Relaxed structures: Im-3m Na(111) on P6/mmm ThIr5(10-10)

3 cells of Na(111) on 4 of ThIr5(10-10), with [11-2] along [1-216]; the film is strained by +3.1% and −2.4% in the plane and +0.0% along its normal. The learned potential PET-MAD placed the film on the substrate, for up to three pairs of terminations. DFT then relaxed up to 6 Å on each side of the interface, with the rest of the substrate held and the rest of the film rigid, and the same atoms of each slab alone.

The interface (Ir60Na30Th12), relaxed in r2SCAN+rVV10:
102
Lattice="8.6655 5.281 0 -8.6655 5.281 0 0 0 38.4" pbc="T T F"
Ir -6.502 5.432 7.466
Ir -2.169 5.432 7.466
Ir 2.164 5.432 7.466
Ir 6.496 5.432 7.466
Th -0.038 2.402 7.717
Th -4.371 7.683 7.717
Th -0.038 7.683 7.717
Th 4.295 7.683 7.717
Ir -4.336 5.081 8.886
Ir -0.003 5.081 8.886
Ir 4.33 5.081 8.886
Ir -0.003 10.362 8.886
Ir -2.175 3.677 9.491
Ir 2.158 3.677 9.491
Ir -2.175 8.958 9.491
Ir 2.158 8.958 9.491
Ir -6.508 6.298 9.927
Ir -2.176 6.298 9.927
Ir 2.157 6.298 9.927
Ir 6.49 6.298 9.927
Ir -0.003 2.53 10.552
Ir -4.336 7.811 10.552
Ir -0.003 7.811 10.552
Ir 4.33 7.811 10.552
Ir -2.174 2.683 11.977
Ir 2.159 2.683 11.977
Ir -2.174 7.964 11.977
Ir 2.159 7.964 11.977
Th -4.39 5.22 12.065
Th -0.057 5.22 12.065
Th 4.276 5.22 12.065
Th -0.057 10.501 12.065
Ir -4.333 2.64 13.517
Ir 0 2.641 13.517
Ir 4.333 2.64 13.517
Ir 0 7.922 13.517
Ir -2.166 1.32 14.279
Ir 2.166 1.32 14.279
Ir -6.499 3.961 14.279
Ir -2.166 3.961 14.279
Ir 2.166 3.961 14.279
Ir 6.499 3.961 14.279
Ir -2.166 6.601 14.279
Ir 2.166 6.601 14.279
Ir -0.006 5.27 15.005
Ir 0.006 10.553 15.005
Ir -4.332 5.267 15.172
Ir 4.335 5.273 15.3
Th 0.012 2.647 16.414
Th -0.018 7.928 16.415
Th -4.339 2.77 16.571
Ir -6.633 5.295 16.615
Ir -2.034 5.297 16.616
Ir 2.004 5.31 16.605
Ir 6.664 5.309 16.607
Th -4.338 7.772 16.561
Ir 4.333 5.271 17.881
Ir 0.017 5.276 18.489
Ir 8.649 5.276 18.495
Ir 2.262 3.894 18.738
Ir -2.263 9.173 18.737
Ir -6.381 3.923 18.803
Ir -2.284 3.923 18.803
Ir -6.39 6.62 18.81
Ir -2.275 6.62 18.812
Ir 2.278 6.646 18.77
Ir 6.387 6.647 18.771
Ir -0.006 2.634 19.165
Ir 0.008 7.916 19.167
Ir -4.333 2.67 19.646
Ir -4.332 5.278 19.631
Ir -4.333 7.888 19.581
Na 4.333 5.264 20.795
Na -7.391 5.234 21.165
Na -1.244 5.233 21.159
Na -1.648 1.897 21.544
Na 1.668 3.466 21.533
Na 1.672 7.179 21.547
Na -1.638 8.787 21.528
Na -4.284 6.898 22.226
Na -4.325 3.821 22.345
Na 4.41 6.072 24.162
Na 1.338 1.175 24.338
Na -1.188 6.496 24.325
Na -1.48 3.056 25.166
Na 1.645 8.317 25.2
Na 4.411 2.895 25.438
Na -4.252 4.804 26.373
Na 1.526 4.804 26.373
Na 7.303 4.804 26.373
Na 1.525 1.318 27.618
Na -1.363 6.599 27.618
Na 4.414 6.599 27.618
Na -1.361 3.103 28.924
Na 4.416 3.103 28.924
Na 1.527 8.383 28.924
Na -4.248 4.904 29.903
Na 1.529 4.904 29.903
Na 7.306 4.904 29.903
Na 1.529 1.452 31.081
Na -1.359 6.733 31.081
Na 4.418 6.733 31.081

The strained slab of Im-3m Na(111) alone (Na30), relaxed in r2SCAN+rVV10:
30
Lattice="8.6655 5.281 0 -8.6655 5.281 0 0 0 24" pbc="T T F"
Na 1.552 1.084 6.727
Na -1.279 6.328 6.742
Na 4.397 6.37 6.726
Na -1.361 2.882 7.991
Na 4.46 2.896 7.97
Na 1.549 8.191 8.034
Na -4.22 4.704 8.919
Na 1.539 4.689 8.908
Na 7.322 4.688 8.898
Na 1.524 1.214 10.234
Na -1.324 6.507 10.24
Na 4.431 6.482 10.233
Na -1.356 3.022 11.518
Na 4.422 3.004 11.52
Na 1.558 8.301 11.543
Na -4.234 4.818 12.566
Na 1.543 4.818 12.566
Na 7.32 4.818 12.566
Na 1.543 1.332 13.811
Na -1.346 6.613 13.811
Na 4.431 6.613 13.811
Na -1.344 3.116 15.117
Na 4.433 3.116 15.117
Na 1.545 8.397 15.117
Na -4.23 4.918 16.096
Na 1.547 4.918 16.096
Na 7.324 4.918 16.096
Na 1.547 1.466 17.274
Na -1.342 6.747 17.274
Na 4.435 6.747 17.274

The interface (Ir60Na30Th12), relaxed in r2SCAN+rVV10:
102
Lattice="8.6655 5.281 0 -8.6655 5.281 0 0 0 38.4" pbc="T T F"
Ir -4.333 5.269 7.329
Ir 0 5.269 7.329
Ir 4.333 5.269 7.329
Ir 0 10.55 7.329
Ir -6.498 4.019 7.809
Ir -2.165 4.019 7.809
Ir 2.167 4.019 7.809
Ir 6.5 4.019 7.809
Ir -6.498 6.525 7.811
Ir -2.165 6.525 7.811
Ir 2.167 6.525 7.811
Ir 6.5 6.525 7.811
Ir 0 2.629 7.977
Ir -4.333 7.91 7.977
Ir 0 7.91 7.977
Ir 4.333 7.91 7.977
Ir -2.166 2.639 9.961
Ir 2.167 2.639 9.961
Ir -2.166 7.92 9.961
Ir 2.167 7.92 9.961
Th -4.352 5.274 10.129
Th -0.019 5.274 10.129
Th 4.313 5.274 10.129
Th 8.646 5.274 10.129
Ir 0.002 2.637 11.477
Ir -4.33 7.918 11.477
Ir 0.002 7.918 11.477
Ir 4.335 7.918 11.477
Ir -2.166 1.32 12.273
Ir 2.166 1.32 12.273
Ir -6.499 3.961 12.273
Ir -2.166 3.961 12.273
Ir 2.166 3.961 12.273
Ir 6.499 3.961 12.273
Ir -2.166 6.601 12.273
Ir 2.166 6.601 12.273
Ir 0 0 13.035
Ir -4.333 5.281 13.035
Ir 0 5.281 13.035
Ir 4.333 5.281 13.035
Th -0.003 2.711 14.516
Th -4.341 7.856 14.504
Th 4.319 7.86 14.509
Th -0.005 7.991 14.531
Ir -6.498 5.29 14.594
Ir -2.168 5.298 14.591
Ir 2.163 5.296 14.596
Ir 6.501 5.292 14.587
Ir 0.003 0.104 16.004
Ir -4.335 5.16 16.008
Ir 4.329 5.179 15.993
Ir 0.003 5.4 16.005
Ir -2.095 3.94 16.886
Ir 2.093 3.949 16.911
Ir -6.426 6.613 16.897
Ir -2.243 6.616 16.895
Ir 2.241 6.614 16.922
Ir 6.425 6.618 16.878
Ir -2.088 9.22 16.889
Ir 2.088 9.221 16.915
Ir 0.012 2.521 17.708
Ir 4.324 2.8 17.721
Ir -4.327 2.804 17.782
Ir -0.006 7.8 17.801
Th -0.083 5.149 18.798
Th 4.384 5.427 18.795
Th -4.362 5.472 18.817
Th -0.004 10.482 18.813
Ir -2.114 2.585 19.227
Ir -2.216 7.898 19.237
Ir 2.16 2.614 19.263
Ir 2.174 7.906 19.259
Na -4.236 2.834 21.163
Na -0.054 7.92 21.197
Na 2.153 5.085 21.443
Na -0.118 2.657 21.499
Na 4.439 2.761 21.462
Na -6.516 5.444 21.788
Na 6.415 5.529 21.804
Na -2.134 5.586 21.864
Na 2.298 7.454 23.347
Na 2.211 3.119 24.247
Na -3.081 3.278 24.325
Na -0.81 8.862 24.343
Na -0.389 5.326 25.237
Na 4.941 5.178 25.286
Na -6.243 5.07 25.479
Na -0.55 1.674 26.56
Na -3.438 6.955 26.56
Na 2.339 6.955 26.56
Na -3.438 3.469 27.804
Na 2.339 3.469 27.804
Na -0.55 8.75 27.804
Na -6.325 5.253 29.11
Na -0.548 5.253 29.11
Na 5.229 5.253 29.11
Na -0.546 1.774 30.09
Na -3.435 7.055 30.09
Na 2.343 7.055 30.09
Na -3.434 3.603 31.267
Na 2.343 3.603 31.267
Na -0.546 8.884 31.267
